Relaxed structures: Fm-3m CaTe(100) on Fm-3m SrO(100)

5 cells of CaTe(100) on 8 of SrO(100), with [031] along [001]; the film is strained by +2.4% and +2.4% in the plane and −0.7% along its normal. The learned potential PET-MAD placed the film on the substrate, for up to three pairs of terminations. DFT then relaxed up to 6 Å on each side of the interface, with the rest of the substrate held and the rest of the film rigid, and the same atoms of each slab alone.

The interface (30 Ca, 56 O, 56 Sr and 30 Te atoms), relaxed in r2SCAN+rVV10:
172
Lattice="7.2816 7.2816 0 -7.2816 7.2816 0 0 0 48" pbc="T T F"
Sr 0 0 6.722
Sr -3.641 3.641 6.722
Sr 0 3.641 6.722
Sr 3.64 3.641 6.722
Sr -3.641 7.282 6.722
Sr 0 7.282 6.722
Sr 3.64 7.282 6.722
Sr 0 10.922 6.722
O -1.822 5.457 6.793
O 1.819 5.457 6.793
O -5.462 9.098 6.793
O -1.821 9.098 6.793
O 1.819 9.098 6.793
O 5.46 9.098 6.793
O -1.821 12.738 6.793
O 1.819 12.738 6.793
O -0.001 0.001 9.273
Sr -1.82 1.822 9.272
Sr 1.821 1.822 9.272
O -3.642 3.642 9.273
O -0.001 3.642 9.273
O 3.639 3.642 9.273
Sr -5.461 5.463 9.272
Sr -1.82 5.463 9.272
Sr 1.821 5.463 9.272
Sr 5.462 5.463 9.272
O -3.642 7.283 9.273
O -0.001 7.283 9.273
O 3.639 7.283 9.273
Sr -1.82 9.104 9.272
Sr 1.821 9.104 9.272
O -0.001 10.924 9.273
Sr 0 0 11.853
O -1.82 1.82 11.853
O 1.82 1.82 11.853
Sr -3.641 3.641 11.853
Sr 0 3.641 11.853
Sr 3.641 3.641 11.853
O -5.461 5.461 11.853
O -1.82 5.461 11.853
O 1.82 5.461 11.853
O 5.461 5.461 11.853
Sr -3.641 7.282 11.853
Sr 0 7.282 11.853
Sr 3.641 7.282 11.853
O -1.82 9.102 11.853
O 1.82 9.102 11.853
Sr 0 10.922 11.853
O 0 0 14.428
Sr -1.82 1.82 14.428
Sr 1.82 1.82 14.428
O -3.641 3.641 14.428
O 0 3.641 14.428
O 3.641 3.641 14.428
Sr -5.461 5.461 14.428
Sr -1.82 5.461 14.428
Sr 1.82 5.461 14.428
Sr 5.461 5.461 14.428
O -3.641 7.282 14.428
O 0 7.282 14.428
O 3.641 7.282 14.428
Sr -1.82 9.102 14.428
Sr 1.82 9.102 14.428
O 0 10.922 14.428
Sr 0 0 17.002
O -1.82 1.82 17.002
O 1.82 1.82 17.002
Sr -3.641 3.641 17.002
Sr 0 3.641 17.002
Sr 3.641 3.641 17.002
O -5.461 5.461 17.002
O -1.82 5.461 17.002
O 1.82 5.461 17.002
O 5.461 5.461 17.002
Sr -3.641 7.282 17.002
Sr 0 7.282 17.002
Sr 3.641 7.282 17.002
O -1.82 9.102 17.002
O 1.82 9.102 17.002
Sr 0 10.922 17.002
O -3.607 3.624 19.548
Sr -1.811 5.478 19.525
O -3.673 7.298 19.549
Sr 1.812 12.725 19.525
Sr -1.798 1.81 19.583
Sr 1.799 1.83 19.584
O 0.041 3.688 19.605
Sr 1.818 5.483 19.575
O 0.04 7.289 19.597
Sr -1.838 9.103 19.576
Sr 1.84 9.101 19.575
O -0.039 10.915 19.597
Sr -1.816 12.721 19.574
O -0.039 14.516 19.605
O 3.621 3.707 19.661
O 3.663 7.215 19.661
O -1.829 5.535 21.906
O 1.832 12.67 21.906
O -1.738 1.823 22.014
O 1.74 1.819 22.015
O -1.934 9.059 22.001
O 1.938 9.146 22
Sr -3.563 3.698 22.063
Sr -3.716 7.226 22.063
Sr -0.054 3.669 22.189
Sr -7.224 7.251 22.19
Sr -0.118 7.356 22.179
Sr 0.12 10.847 22.178
Sr 3.657 7.411 22.269
Sr -3.653 10.796 22.27
O 1.73 5.659 22.77
O -1.723 12.545 22.771
Ca 1.577 5.928 24.993
Ca -1.569 12.278 24.994
Te -1.52 4.652 25.37
Te -5.752 6.273 25.37
Te 0.005 9.104 25.353
Te 2.951 3.147 25.515
Te 4.339 7.779 25.514
Ca 0.005 1.822 25.707
Ca -2.784 7.669 25.724
Ca 2.794 10.539 25.724
Te 1.443 6.186 28.546
Te -1.434 12.019 28.546
Ca 2.954 3.349 28.64
Ca -1.405 4.738 28.608
Ca -5.869 6.188 28.608
Ca 4.336 7.575 28.639
Ca 0.004 9.103 28.582
Te 0.003 1.822 28.703
Te -2.909 7.631 28.704
Te 2.917 10.576 28.705
Ca 0.004 1.822 31.785
Te 2.916 3.279 31.785
Te -1.453 4.735 31.785
Te -5.822 6.191 31.785
Ca 1.46 6.191 31.785
Ca -2.909 7.648 31.785
Te 4.373 7.647 31.785
Te 0.004 9.104 31.785
Ca 2.916 10.56 31.785
Ca -1.453 12.016 31.785
Te 0.004 1.822 34.944
Ca 2.916 3.279 34.944
Ca -1.453 4.735 34.944
Ca -5.822 6.191 34.944
Te 1.46 6.191 34.944
Te -2.909 7.648 34.944
Ca 4.373 7.647 34.944
Ca 0.004 9.104 34.944
Te 2.916 10.56 34.944
Te -1.453 12.016 34.944
Ca 0.013 1.828 38.126
Te 2.919 3.282 38.078
Te -1.45 4.739 38.078
Te -5.819 6.195 38.078
Ca 1.469 6.197 38.126
Ca -2.9 7.653 38.126
Te 4.375 7.651 38.078
Te 0.006 9.108 38.078
Ca 2.925 10.566 38.126
Ca -1.444 12.022 38.126
Ca 2.914 3.275 41.148
Ca -1.455 4.731 41.148
Ca -5.824 6.188 41.148
Ca 4.37 7.644 41.148
Ca 0.001 9.1 41.148
Te -0.002 1.818 41.302
Te 1.454 6.187 41.302
Te -2.915 7.644 41.302
Te 2.91 10.556 41.302
Te -1.459 12.012 41.302

The strained slab of Fm-3m CaTe(100) alone (30 Ca and 30 Te atoms), relaxed in r2SCAN+rVV10:
60
Lattice="7.2816 7.2816 0 -7.2816 7.2816 0 0 0 30.24" pbc="T T F"
Te 2.91 3.277 7.187
Te -1.46 4.732 7.182
Te -5.825 6.192 7.187
Te 4.367 7.647 7.186
Te 0 9.104 7.188
Ca 0 1.822 7.346
Ca 1.457 6.189 7.345
Ca -2.914 7.644 7.347
Ca 2.912 10.559 7.346
Ca -1.457 12.011 7.344
Te 0 1.822 10.411
Ca 2.914 3.28 10.358
Ca -1.452 4.735 10.359
Ca -5.822 6.19 10.36
Te 1.456 6.197 10.412
Te -2.912 7.649 10.411
Ca 4.371 7.649 10.359
Ca 0.001 9.108 10.359
Te 2.911 10.563 10.412
Te -1.456 12.022 10.408
Ca 0.001 1.823 13.542
Te 2.913 3.279 13.542
Te -1.456 4.735 13.542
Te -5.825 6.192 13.542
Ca 1.457 6.192 13.542
Ca -2.912 7.648 13.542
Te 4.37 7.648 13.542
Te 0.001 9.104 13.542
Ca 2.913 10.56 13.542
Ca -1.456 12.017 13.542
Te 0.001 1.823 16.701
Ca 2.913 3.279 16.701
Ca -1.456 4.735 16.701
Ca -5.825 6.192 16.701
Te 1.457 6.192 16.701
Te -2.912 7.648 16.701
Ca 4.37 7.648 16.701
Ca 0.001 9.104 16.701
Te 2.913 10.56 16.701
Te -1.456 12.017 16.701
Te 2.916 3.283 19.834
Te -1.453 4.739 19.834
Te -5.822 6.195 19.834
Te 4.372 7.652 19.834
Te 0.003 9.108 19.834
Ca 0.01 1.828 19.882
Ca 1.466 6.197 19.882
Ca -2.903 7.653 19.882
Ca 2.922 10.566 19.882
Ca -1.447 12.022 19.882
Ca 2.911 3.276 22.904
Ca -1.458 4.732 22.904
Ca -5.827 6.188 22.904
Ca 4.367 7.644 22.904
Ca -0.002 9.101 22.904
Te -0.006 1.819 23.058
Te 1.451 6.188 23.058
Te -2.918 7.644 23.058
Te 2.907 10.557 23.058
Te -1.462 12.013 23.058
